Relaxed structures from a DFT study of C at the coincidence interface of Cu(111) with Si-terminated 3C-SiC(111)

They can include metastable forms and reference structures, such as a clean host or a free molecule. Learned potentials proposed many of the starting structures, and made any amorphous part.

A periodic cell (C37Cu91Si36), relaxed in r2SCAN with the first 31 atoms held:
164
Lattice="8.8487 2.1895 0 -6.3205 6.5684 0 0 0 24.6907" pbc="T T T"
Si -6.311 6.565 21.035
Si -2.102 2.193 21.056
Si 0.854 2.906 21.062
Si 3.801 3.646 21.059
Si -4.214 4.379 21.062
Si -1.255 5.106 21.078
Si 1.691 5.828 21.056
Si -3.354 7.295 21.056
Si -0.404 8.031 21.062
C 4.23 1.941 21.624
C 2.111 4.128 21.624
C 5.064 4.869 21.624
C 1.278 1.195 21.674
C 7.186 2.686 21.674
C -0.829 3.401 21.689
C -2.945 5.589 21.689
C 0.008 6.327 21.689
C 2.941 7.057 21.674
Cu 1.317 2.078 23.549
Cu -1.25 2.238 23.498
Cu 6.401 2.279 23.549
Cu -0.014 4.308 23.487
Cu -2.566 4.429 23.487
Cu -3.741 6.535 23.498
Cu 1.226 6.544 23.498
Cu -6.311 6.565 23.499
Cu -1.185 6.579 23.487
Cu 3.686 6.581 23.549
Cu 3.895 2.175 23.578
Cu 2.481 4.3 23.578
Cu 5.029 4.463 23.578
Cu -0.041 1.473 0.892
Cu 2.527 1.48 0.906
Cu 5.067 1.478 0.902
Cu 1.224 3.64 0.892
Cu -1.31 3.671 0.868
Cu 3.771 3.669 0.912
Cu 6.286 3.682 0.901
Cu -0.014 5.834 0.871
Cu 2.497 5.84 0.902
Cu -5.075 5.877 0.891
Cu -2.536 5.875 0.871
Cu 5.016 5.888 0.894
Cu 1.252 8.034 0.894
Cu 1.213 0.772 2.949
Cu -2.587 2.968 2.942
Cu -0.061 2.956 2.942
Cu 7.531 2.957 2.949
Cu -1.314 5.148 2.935
Cu -3.844 5.162 2.948
Cu 2.479 7.337 2.947
Cu 2.478 2.957 2.958
Cu 5.011 2.959 2.965
Cu 1.213 5.137 2.95
Cu 3.742 5.152 2.961
Cu -2.567 7.337 2.954
Cu -0.041 7.328 2.95
Cu 1.186 2.247 4.996
Cu 3.721 2.246 5.008
Cu 6.244 2.244 5.007
Cu 8.768 2.246 4.992
Cu -1.351 2.253 4.991
Cu -2.611 4.446 4.999
Cu -0.083 4.434 5.003
Cu 2.454 4.431 5.01
Cu 4.976 4.445 5.009
Cu -3.867 6.632 5.004
Cu -1.336 6.624 5.018
Cu 1.188 6.614 5.005
Cu 3.706 6.625 5.003
Cu -0.111 1.537 7.024
Cu 6.211 3.735 7.048
Cu -5.166 5.917 7.04
Cu 1.162 8.091 7.043
Cu 2.436 1.546 7.056
Cu 4.965 1.545 7.08
Cu -1.388 3.734 7.053
Cu 1.161 3.715 7.054
Cu 3.7 3.727 7.078
Cu -2.639 5.928 7.075
Cu -0.103 5.899 7.08
Cu 2.415 5.898 7.074
Cu 4.934 5.934 7.066
Cu 1.149 0.843 9.053
Cu -2.712 3.043 9.108
Cu -0.171 3.017 9.07
Cu 2.423 3.027 9.129
Cu 7.444 2.996 9.053
Cu -3.942 5.248 9.137
Cu -1.428 5.213 9.132
Cu 3.653 5.204 9.134
Cu -2.629 7.426 9.139
Cu -0.112 7.36 9.122
Cu 2.404 7.364 9.098
Cu 4.955 3.031 9.159
Cu 1.122 5.15 9.153
Cu 8.752 2.244 11.041
Cu -1.601 2.261 11.07
Cu 1.104 2.414 11.073
Cu 6.157 2.192 11.179
Cu -0.247 4.534 11.193
Cu 1.155 6.647 11.193
Cu 3.695 6.687 11.212
Cu -3.907 6.769 11.182
Cu 3.626 2.333 11.277
Cu -2.717 4.507 11.254
Cu 2.352 4.531 11.308
Cu 4.832 4.468 11.296
Cu -1.423 6.679 11.251
C -0.223 1.585 12.207
Si 3.828 3.616 13.432
Si -4.144 4.36 13.415
Si -1.208 5.075 13.445
Si 1.725 5.829 13.415
Si 0.03 0.099 13.535
Si -1.968 2.135 13.479
Si 0.82 2.789 13.516
Si -3.325 7.269 13.477
Si -0.375 8.005 13.457
C 2.122 4.094 14.048
C 2.997 7.067 14.042
C 4.258 1.926 14.11
C 5.124 4.832 14.052
C -2.893 5.563 14.111
C 0.048 6.301 14.104
C 1.367 1.174 14.24
C 7.178 2.634 14.189
C -0.804 3.404 14.177
Si 4.246 1.933 16.012
Si 7.186 2.653 16.045
Si -0.81 3.395 16.041
Si 2.131 4.113 15.986
Si 5.1 4.842 15.983
Si -2.912 5.572 16.009
Si 0.038 6.306 16.003
Si 2.988 7.049 15.978
Si 1.318 1.192 16.074
C 5.503 3.151 16.647
C -2.502 3.872 16.644
C 0.458 4.609 16.645
C 3.403 5.337 16.59
C -1.65 6.795 16.633
C 1.304 7.518 16.634
C -0.388 1.684 16.656
C 2.568 2.428 16.654
C -4.596 6.049 16.651
Si -0.399 1.692 18.538
Si 2.556 2.428 18.541
Si 5.498 3.157 18.537
Si -2.511 3.881 18.539
Si 0.447 4.61 18.539
Si 3.392 5.341 18.515
Si -4.61 6.062 18.533
Si -1.659 6.801 18.533
Si 1.29 7.526 18.525
C 3.814 3.645 19.15
C -6.298 6.556 19.149
C -2.081 2.181 19.159
C 0.863 2.904 19.161
C -4.199 4.368 19.157
C -1.243 5.098 19.168
C 1.706 5.831 19.152
C -3.35 7.283 19.152
C -0.392 8.019 19.153

A periodic cell (C37Cu91Si36), relaxed in r2SCAN with the first 31 atoms held:
164
Lattice="8.8487 2.1895 0 -6.3205 6.5684 0 0 0 24.6907" pbc="T T T"
Si -6.311 6.565 21.035
Si -2.102 2.193 21.056
Si 0.854 2.906 21.062
Si 3.801 3.646 21.059
Si -4.214 4.379 21.062
Si -1.255 5.106 21.078
Si 1.691 5.828 21.056
Si -3.354 7.295 21.056
Si -0.404 8.031 21.062
C 4.23 1.941 21.624
C 2.111 4.128 21.624
C 5.064 4.869 21.624
C 1.278 1.195 21.674
C 7.186 2.686 21.674
C -0.829 3.401 21.689
C -2.945 5.589 21.689
C 0.008 6.327 21.689
C 2.941 7.057 21.674
Cu 1.317 2.078 23.549
Cu -1.25 2.238 23.498
Cu 6.401 2.279 23.549
Cu -0.014 4.308 23.487
Cu -2.566 4.429 23.487
Cu -3.741 6.535 23.498
Cu 1.226 6.544 23.498
Cu -6.311 6.565 23.499
Cu -1.185 6.579 23.487
Cu 3.686 6.581 23.549
Cu 3.895 2.175 23.578
Cu 2.481 4.3 23.578
Cu 5.029 4.463 23.578
Cu -0.007 1.452 0.894
Cu 2.558 1.458 0.903
Cu 5.099 1.455 0.896
Cu -1.278 3.65 0.868
Cu 1.256 3.62 0.896
Cu 3.803 3.648 0.91
Cu 6.321 3.663 0.903
Cu 0.019 5.814 0.868
Cu 2.529 5.82 0.904
Cu -5.043 5.854 0.893
Cu -2.503 5.855 0.867
Cu 5.052 5.865 0.895
Cu 1.287 8.014 0.894
Cu 0.004 2.914 2.944
Cu -3.775 5.119 2.943
Cu -1.249 5.107 2.929
Cu -2.504 7.296 2.949
Cu 0.024 7.289 2.943
Cu 1.279 0.729 2.953
Cu -2.518 2.925 2.95
Cu 2.541 2.914 2.957
Cu 5.075 2.916 2.957
Cu 7.599 2.917 2.954
Cu 1.275 5.1 2.951
Cu 3.807 5.111 2.958
Cu 2.545 7.298 2.954
Cu -1.247 2.192 5.009
Cu 1.281 2.186 5.001
Cu 3.815 2.183 5
Cu 6.343 2.186 5.001
Cu -2.508 4.385 5.003
Cu 0.012 4.373 5.004
Cu 2.542 4.374 5
Cu 5.077 4.381 5.001
Cu -6.301 6.567 5.007
Cu -3.768 6.566 5.005
Cu -1.236 6.562 5.003
Cu 1.283 6.563 5.007
Cu 3.812 6.568 4.999
Cu 3.816 3.645 7.037
Cu -5.031 5.836 7.05
Cu 1.288 8.024 7.05
Cu 0.021 1.456 7.051
Cu 2.558 1.452 7.055
Cu 5.092 1.454 7.059
Cu 1.279 3.636 7.059
Cu -1.254 3.651 7.073
Cu 6.344 3.655 7.055
Cu -2.493 5.845 7.073
Cu 0.028 5.822 7.072
Cu 2.546 5.831 7.055
Cu 5.076 5.847 7.06
Cu 1.279 0.736 9.095
Cu -2.51 2.938 9.14
Cu -0.015 2.905 9.117
Cu 2.502 2.888 9.109
Cu 5.132 2.885 9.109
Cu 7.605 2.901 9.096
Cu -3.753 5.145 9.115
Cu 1.275 5.085 9.139
Cu 3.822 5.162 9.109
Cu -2.48 7.292 9.139
Cu 0.055 7.264 9.117
Cu 2.569 7.297 9.095
Cu -1.237 5.105 9.165
C 3.817 3.643 10.3
Cu -6.298 6.563 11.119
Cu -1.254 2.149 11.187
Cu 6.34 2.108 11.207
Cu 1.224 2.227 11.208
Cu -3.793 6.597 11.183
Cu 1.329 6.568 11.182
Cu 3.887 6.599 11.203
Cu -2.494 4.418 11.26
Cu -0.014 4.361 11.262
Cu -1.208 6.536 11.26
Cu 3.761 2.091 11.44
Cu 5.193 4.374 11.432
Cu 2.5 4.471 11.434
Si 0.834 2.923 13.445
Si -4.189 4.388 13.445
Si -1.255 5.105 13.426
Si -6.312 6.565 13.449
Si -0.41 8.005 13.446
Si 2.944 0.74 13.455
Si 6.747 4.357 13.455
Si 1.713 5.84 13.453
Si 3.801 3.647 13.581
C 1.264 1.221 14.115
C 4.229 1.936 14.135
C 7.169 2.661 14.116
C -0.849 3.402 14.109
C 2.106 4.13 14.136
C 5.069 4.872 14.135
C -2.933 5.605 14.108
C 0.017 6.308 14.108
C 2.969 7.055 14.115
Si 1.269 1.216 16.005
Si 4.224 1.941 16.035
Si 7.171 2.667 16.006
Si -0.839 3.401 16.005
Si 2.113 4.132 16.035
Si 5.066 4.865 16.035
Si -2.939 5.598 16.005
Si 0.013 6.318 16.005
Si 2.963 7.054 16.005
C -0.416 1.699 16.631
C 2.535 2.426 16.644
C 5.49 3.159 16.644
C -2.519 3.896 16.64
C 0.424 4.616 16.64
C 3.378 5.352 16.644
C -4.624 6.082 16.631
C -1.671 6.805 16.64
C 1.275 7.535 16.631
Si -0.414 1.7 18.523
Si 2.537 2.427 18.538
Si 5.489 3.161 18.538
Si -2.521 3.893 18.54
Si 0.428 4.615 18.539
Si 3.377 5.35 18.538
Si -4.625 6.079 18.523
Si -1.672 6.808 18.539
Si 1.273 7.537 18.523
C 3.801 3.646 19.148
C -6.311 6.565 19.142
C -2.092 2.19 19.153
C 0.848 2.909 19.156
C -4.21 4.382 19.156
C -1.255 5.106 19.171
C 1.688 5.838 19.153
C -3.362 7.288 19.154
C -0.404 8.026 19.156

A periodic cell (C37Cu90Si36), relaxed in r2SCAN with the first 31 atoms held:
163
Lattice="8.8487 2.1895 0 -6.3205 6.5684 0 0 0 24.6907" pbc="T T T"
Si -6.311 6.565 21.035
Si -2.102 2.193 21.056
Si 0.854 2.906 21.062
Si 3.801 3.646 21.059
Si -4.214 4.379 21.062
Si -1.255 5.106 21.078
Si 1.691 5.828 21.056
Si -3.354 7.295 21.056
Si -0.404 8.031 21.062
C 4.23 1.941 21.624
C 2.111 4.128 21.624
C 5.064 4.869 21.624
C 1.278 1.195 21.674
C 7.186 2.686 21.674
C -0.829 3.401 21.689
C -2.945 5.589 21.689
C 0.008 6.327 21.689
C 2.941 7.057 21.674
Cu 1.317 2.078 23.549
Cu -1.25 2.238 23.498
Cu 6.401 2.279 23.549
Cu -0.014 4.308 23.487
Cu -2.566 4.429 23.487
Cu -3.741 6.535 23.498
Cu 1.226 6.544 23.498
Cu -6.311 6.565 23.499
Cu -1.185 6.579 23.487
Cu 3.686 6.581 23.549
Cu 3.895 2.175 23.578
Cu 2.481 4.3 23.578
Cu 5.029 4.463 23.578
Cu -0.004 1.483 0.907
Cu 2.559 1.489 0.915
Cu 5.102 1.485 0.909
Cu 1.256 3.648 0.911
Cu -1.276 3.677 0.886
Cu 3.803 3.676 0.923
Cu 6.323 3.69 0.913
Cu 0.02 5.843 0.885
Cu 2.53 5.849 0.919
Cu -5.039 5.883 0.907
Cu -2.501 5.882 0.881
Cu 5.052 5.891 0.909
Cu 1.29 8.044 0.908
Cu 1.281 0.79 2.974
Cu -2.518 2.978 2.978
Cu 0.005 2.971 2.983
Cu 2.542 2.97 2.987
Cu 5.078 2.973 2.981
Cu 7.603 2.976 2.977
Cu -3.768 5.17 2.973
Cu -1.244 5.16 2.966
Cu 1.276 5.151 2.979
Cu 3.804 5.163 2.988
Cu 0.03 7.345 2.969
Cu -2.498 7.352 2.967
Cu 2.551 7.356 2.979
Cu 0.021 0.09 5.042
Cu 1.276 2.272 5.049
Cu 3.817 2.27 5.034
Cu 6.348 2.27 5.033
Cu 5.07 4.458 5.043
Cu -1.233 6.648 5.033
Cu 1.29 6.639 5.036
Cu 3.818 6.644 5.035
Cu -3.765 6.653 5.022
Cu -1.251 2.275 5.058
Cu 2.538 4.45 5.056
Cu -2.497 4.453 5.054
Cu 0.016 4.452 5.067
Cu 0.021 1.587 7.126
Cu 2.562 1.571 7.081
Cu 5.094 1.573 7.098
Cu 3.817 3.756 7.117
Cu 6.334 3.76 7.106
Cu -5.025 5.94 7.064
Cu -2.498 5.946 7.086
Cu 0.026 5.945 7.109
Cu 2.559 5.934 7.104
Cu 5.085 5.938 7.12
Cu 1.292 8.132 7.084
Cu -1.215 3.738 7.192
Cu 1.279 3.74 7.167
Cu 1.314 0.839 9.088
Cu 7.602 3.057 9.127
Cu -3.773 5.247 9.146
Cu -2.487 7.449 9.14
Cu 2.564 7.436 9.126
Cu 2.6 3.026 9.178
Cu -2.511 3.055 9.204
Cu 5.093 3.063 9.199
Cu 3.803 5.226 9.209
Cu -1.266 5.264 9.158
Cu 1.287 5.263 9.16
Cu 0.035 7.435 9.168
Cu 0.179 3.004 9.464
Cu 0.059 0.21 11.123
Cu 3.806 6.742 11.228
Cu -3.781 6.808 11.156
Cu 1.317 6.765 11.229
Cu -1.289 2.328 11.263
Cu 3.748 2.395 11.309
Cu 6.341 2.359 11.26
Cu 2.341 4.428 11.302
Cu -2.575 4.583 11.28
Cu -0.163 4.756 11.266
Cu -1.3 6.859 11.273
Cu 5.019 4.545 11.389
C 0.648 3.004 11.492
Si 0.823 2.883 13.379
Si -4.179 4.353 13.449
Si -1.249 5.08 13.45
Si 1.693 5.826 13.447
Si -3.353 7.28 13.427
Si -0.424 7.987 13.446
Si 2.538 8.718 13.436
Si 3.789 3.617 13.46
Si 6.748 4.331 13.47
C 1.269 1.201 14.063
C 4.222 1.921 14.118
C 7.172 2.63 14.108
C -0.839 3.373 14.109
C 2.093 4.102 14.069
C 5.062 4.834 14.103
C -2.932 5.578 14.106
C 0.01 6.295 14.118
C 2.973 7.023 14.099
Si 1.27 1.201 15.972
Si 4.22 1.927 16.011
Si 7.171 2.648 16.002
Si -0.837 3.382 15.998
Si 2.107 4.114 15.987
Si 5.063 4.842 16.009
Si -2.938 5.578 16.002
Si 0.01 6.302 16.01
Si 2.964 7.033 15.997
C -0.413 1.679 16.619
C 2.531 2.414 16.619
C 5.489 3.142 16.632
C -2.522 3.874 16.631
C 0.427 4.598 16.632
C 3.374 5.329 16.621
C -4.627 6.069 16.615
C -1.675 6.793 16.637
C 1.278 7.518 16.627
Si -0.412 1.689 18.516
Si 2.535 2.419 18.522
Si 5.488 3.151 18.53
Si -2.523 3.882 18.531
Si 0.429 4.604 18.532
Si 3.376 5.337 18.524
Si -4.626 6.071 18.514
Si -1.674 6.799 18.535
Si 1.274 7.527 18.521
C -2.092 2.18 19.149
C 3.8 3.636 19.141
C 4.636 6.562 19.148
C -3.364 7.282 19.148
C 2.537 8.746 19.141
C 0.848 2.899 19.152
C -1.256 5.096 19.167
C 1.689 5.829 19.15
C -0.404 8.017 19.153

A slab (C37Cu91Si36, net moment 2 μB), relaxed in r2SCAN with the first 31 atoms held:
164
Lattice="8.8487 2.1895 0 -6.3205 6.5684 0 0 0 35.41" pbc="T T F"
Si -2.102 2.193 14.074
Si 0.854 2.906 14.081
Si 3.801 3.646 14.077
Si -4.214 4.379 14.081
Si -1.255 5.105 14.096
Si 1.691 5.828 14.074
Si -6.311 6.565 14.053
Si -3.354 7.295 14.074
Si -0.404 8.031 14.081
C 4.23 1.941 14.643
C 2.111 4.127 14.643
C 5.064 4.869 14.643
C 1.278 1.195 14.693
C 7.186 2.686 14.693
C -0.829 3.401 14.708
C -2.944 5.589 14.708
C 0.008 6.327 14.708
C 2.941 7.057 14.693
Cu -1.25 2.238 16.516
Cu -0.014 4.308 16.505
Cu -2.566 4.429 16.505
Cu -3.741 6.535 16.516
Cu 1.226 6.544 16.516
Cu -6.311 6.565 16.517
Cu -1.185 6.579 16.505
Cu 1.317 2.078 16.568
Cu 3.895 2.175 16.596
Cu 6.401 2.278 16.568
Cu 2.481 4.3 16.596
Cu 5.029 4.463 16.596
Cu 3.686 6.581 16.568
C 5.065 4.862 5.682
Si 0.02 0.006 6.429
Si 2.945 0.73 6.433
Si 0.854 2.905 6.432
Si -1.242 5.12 6.432
Si 1.675 5.841 6.432
Si -0.409 8.007 6.431
Si 3.85 3.694 6.584
Si 6.685 4.396 6.581
Si 4.661 6.498 6.58
C 4.232 1.956 7.048
C 7.158 2.68 7.042
C -0.851 3.406 7.046
C 2.128 4.143 7.048
C -2.939 5.576 7.047
C 2.965 7.037 7.043
C 1.273 1.214 7.083
C 0.009 6.322 7.091
C 5.066 4.863 7.384
Si 1.273 1.213 8.993
Si 4.226 1.946 9.005
Si 7.168 2.675 8.998
Si -0.839 3.404 9.003
Si 2.119 4.135 9.005
Si -2.939 5.588 9.004
Si 0.009 6.321 8.994
Si 2.96 7.048 9
Si 5.065 4.863 9.189
C -0.415 1.7 9.605
C 2.538 2.429 9.609
C 0.429 4.617 9.606
C -4.626 6.076 9.605
C -1.676 6.808 9.606
C 1.274 7.54 9.598
C 5.494 3.14 9.664
C -2.505 3.905 9.669
C 3.358 5.356 9.664
Si -0.413 1.701 11.53
Si 2.539 2.429 11.538
Si 0.429 4.615 11.542
Si -4.625 6.077 11.53
Si -1.674 6.809 11.542
Si 1.273 7.539 11.529
Si 5.491 3.147 11.568
Si -2.511 3.901 11.574
Si 3.364 5.353 11.568
C 0.85 2.91 12.145
C 3.8 3.645 12.146
C -6.311 6.565 12.134
C -3.363 7.289 12.142
C -2.091 2.188 12.154
C -4.209 4.382 12.156
C -1.248 5.112 12.171
C 1.681 5.842 12.154
C -0.404 8.017 12.156
Cu -0.009 1.45 18.612
Cu 2.556 1.457 18.618
Cu 5.1 1.454 18.612
Cu -1.279 3.649 18.587
Cu 1.255 3.616 18.612
Cu 3.802 3.644 18.626
Cu 6.319 3.661 18.619
Cu 0.019 5.811 18.586
Cu 2.53 5.816 18.619
Cu -5.043 5.853 18.611
Cu -2.504 5.854 18.586
Cu 5.051 5.865 18.612
Cu 1.288 8.011 18.612
Cu 1.27 0.725 20.679
Cu -2.525 2.917 20.675
Cu -0.004 2.908 20.672
Cu 2.533 2.91 20.686
Cu 5.067 2.909 20.687
Cu 7.591 2.908 20.68
Cu -3.783 5.112 20.673
Cu -1.257 5.101 20.66
Cu 1.269 5.093 20.674
Cu 3.801 5.103 20.687
Cu -2.513 7.292 20.674
Cu 0.017 7.282 20.673
Cu 2.54 7.289 20.68
Cu -1.264 2.177 22.739
Cu 1.263 2.177 22.74
Cu 3.796 2.177 22.74
Cu 6.327 2.173 22.74
Cu -2.524 4.37 22.735
Cu 0 4.365 22.735
Cu 2.53 4.367 22.739
Cu 5.061 4.368 22.74
Cu -3.786 6.559 22.739
Cu -1.258 6.555 22.735
Cu 1.269 6.553 22.739
Cu 3.798 6.559 22.74
Cu 2.532 8.745 22.743
Cu -0.002 1.449 24.803
Cu 2.527 1.449 24.803
Cu 5.056 1.448 24.804
Cu -1.265 3.638 24.802
Cu 1.263 3.638 24.803
Cu 3.792 3.638 24.803
Cu 6.32 3.636 24.804
Cu -5.055 5.829 24.804
Cu -2.527 5.828 24.803
Cu 0.001 5.826 24.804
Cu 2.529 5.828 24.805
Cu 5.056 5.828 24.803
Cu 1.265 8.015 24.805
Cu 1.259 0.713 26.859
Cu -2.532 2.901 26.86
Cu -0.005 2.902 26.86
Cu 2.525 2.901 26.861
Cu 5.052 2.901 26.861
Cu 7.579 2.9 26.86
Cu -3.795 5.091 26.86
Cu -1.268 5.09 26.861
Cu 1.262 5.09 26.861
Cu 3.789 5.091 26.861
Cu -2.532 7.28 26.86
Cu -0.004 7.279 26.861
Cu 2.526 7.281 26.861
Cu -1.268 2.169 28.901
Cu 1.26 2.171 28.901
Cu 3.788 2.17 28.903
Cu 6.316 2.169 28.903
Cu -2.532 4.359 28.902
Cu -0.003 4.36 28.903
Cu 2.525 4.36 28.903
Cu 5.053 4.359 28.903
Cu -3.797 6.549 28.901
Cu -1.268 6.549 28.903
Cu 1.261 6.549 28.902
Cu 3.789 6.549 28.902
Cu 2.524 8.738 28.901

A slab (C37Cu91Si36, net moment 0.2 μB), relaxed in r2SCAN with the first 31 atoms held:
164
Lattice="8.8487 2.1895 0 -6.3205 6.5684 0 0 0 35.41" pbc="T T F"
Si -2.102 2.193 14.074
Si 0.854 2.906 14.081
Si 3.801 3.646 14.077
Si -4.214 4.379 14.081
Si -1.255 5.105 14.096
Si 1.691 5.828 14.074
Si -6.311 6.565 14.053
Si -3.354 7.295 14.074
Si -0.404 8.031 14.081
C 4.23 1.941 14.643
C 2.111 4.127 14.643
C 5.064 4.869 14.643
C 1.278 1.195 14.693
C 7.186 2.686 14.693
C -0.829 3.401 14.708
C -2.944 5.589 14.708
C 0.008 6.327 14.708
C 2.941 7.057 14.693
Cu -1.25 2.238 16.516
Cu -0.014 4.308 16.505
Cu -2.566 4.429 16.505
Cu -3.741 6.535 16.516
Cu 1.226 6.544 16.516
Cu -6.311 6.565 16.517
Cu -1.185 6.579 16.505
Cu 1.317 2.078 16.568
Cu 3.895 2.175 16.596
Cu 6.401 2.278 16.568
Cu 2.481 4.3 16.596
Cu 5.029 4.463 16.596
Cu 3.686 6.581 16.568
C -2.523 3.906 5.265
Si -2.162 2.447 6.405
Si -3.965 4.312 6.421
Si -1.436 4.937 6.42
Si 1.706 5.786 6.389
Si 0.827 2.945 6.515
Si 3.811 3.682 6.519
Si -3.349 7.251 6.505
Si -6.295 6.559 6.694
Si -0.424 8.012 6.699
C 7.156 2.741 6.856
C -0.035 6.264 6.907
C 3.025 7.021 6.903
C 1.276 1.218 7.069
C 4.22 1.946 7.077
C 2.116 4.133 7.119
C -0.793 3.389 7.23
C 5.036 4.832 7.232
C -2.95 5.636 7.242
Si 1.274 1.208 9.022
Si 4.226 1.938 9.03
Si 7.166 2.697 9.004
Si 2.113 4.141 9.011
Si -0.011 6.296 8.963
Si 2.988 7.039 8.958
Si -0.834 3.406 9.058
Si 5.063 4.865 9.06
Si -2.94 5.595 9.067
C 1.275 7.533 9.526
C -0.413 1.69 9.634
C 2.536 2.429 9.62
C 5.493 3.152 9.639
C 0.433 4.628 9.642
C 3.371 5.358 9.638
C -4.639 6.075 9.636
C -1.662 6.81 9.646
C -2.519 3.89 9.685
Si -0.416 1.694 11.546
Si 2.539 2.426 11.543
Si 3.374 5.358 11.546
Si -4.632 6.073 11.542
Si 1.273 7.536 11.512
Si 5.495 3.157 11.554
Si -2.521 3.892 11.57
Si 0.428 4.627 11.552
Si -1.665 6.808 11.556
C 0.849 2.911 12.148
C 3.802 3.648 12.138
C -3.363 7.288 12.15
C 2.531 8.749 12.143
C -2.091 2.186 12.165
C -4.212 4.381 12.168
C -1.253 5.107 12.183
C 1.688 5.846 12.151
C -0.398 8.025 12.154
Cu -0.008 1.45 18.612
Cu 2.556 1.457 18.619
Cu 5.099 1.453 18.613
Cu -1.279 3.649 18.587
Cu 1.256 3.616 18.612
Cu 3.802 3.644 18.627
Cu 6.32 3.66 18.62
Cu 0.019 5.811 18.586
Cu 2.53 5.816 18.619
Cu -5.043 5.852 18.611
Cu -2.504 5.854 18.586
Cu 5.051 5.864 18.613
Cu 1.288 8.01 18.612
Cu 1.271 0.724 20.68
Cu -2.525 2.916 20.675
Cu -0.003 2.907 20.672
Cu 2.533 2.909 20.686
Cu 5.068 2.908 20.687
Cu 7.592 2.907 20.681
Cu -3.782 5.112 20.673
Cu -1.257 5.101 20.66
Cu 1.269 5.092 20.674
Cu 3.801 5.102 20.687
Cu -2.513 7.291 20.674
Cu 0.017 7.282 20.673
Cu 2.54 7.288 20.68
Cu -1.264 2.176 22.739
Cu 1.263 2.176 22.741
Cu 3.797 2.176 22.74
Cu 6.327 2.173 22.741
Cu -2.524 4.369 22.735
Cu 0 4.364 22.735
Cu 2.531 4.366 22.739
Cu 5.061 4.367 22.74
Cu -3.786 6.558 22.739
Cu -1.257 6.554 22.735
Cu 1.269 6.552 22.739
Cu 3.799 6.558 22.741
Cu 2.533 8.744 22.744
Cu -0.002 1.448 24.804
Cu 2.528 1.448 24.803
Cu 5.057 1.447 24.805
Cu -1.265 3.637 24.802
Cu 1.264 3.637 24.803
Cu 3.792 3.637 24.803
Cu 6.32 3.635 24.804
Cu -5.054 5.828 24.804
Cu -2.526 5.827 24.803
Cu 0.001 5.825 24.804
Cu 2.53 5.827 24.805
Cu 5.057 5.827 24.803
Cu 1.265 8.014 24.806
Cu 1.26 0.712 26.86
Cu -2.531 2.9 26.861
Cu -0.004 2.901 26.86
Cu 2.525 2.9 26.861
Cu 5.052 2.9 26.861
Cu 7.58 2.899 26.86
Cu -3.794 5.09 26.86
Cu -1.267 5.089 26.861
Cu 1.262 5.089 26.862
Cu 3.79 5.089 26.861
Cu -2.532 7.278 26.86
Cu -0.003 7.277 26.861
Cu 2.527 7.279 26.861
Cu -1.267 2.168 28.902
Cu 1.26 2.17 28.901
Cu 3.789 2.168 28.903
Cu 6.316 2.168 28.903
Cu -2.531 4.358 28.903
Cu -0.002 4.359 28.903
Cu 2.526 4.359 28.903
Cu 5.054 4.357 28.904
Cu -3.796 6.548 28.901
Cu -1.267 6.547 28.903
Cu 1.262 6.548 28.903
Cu 3.79 6.547 28.903
Cu 2.524 8.737 28.902
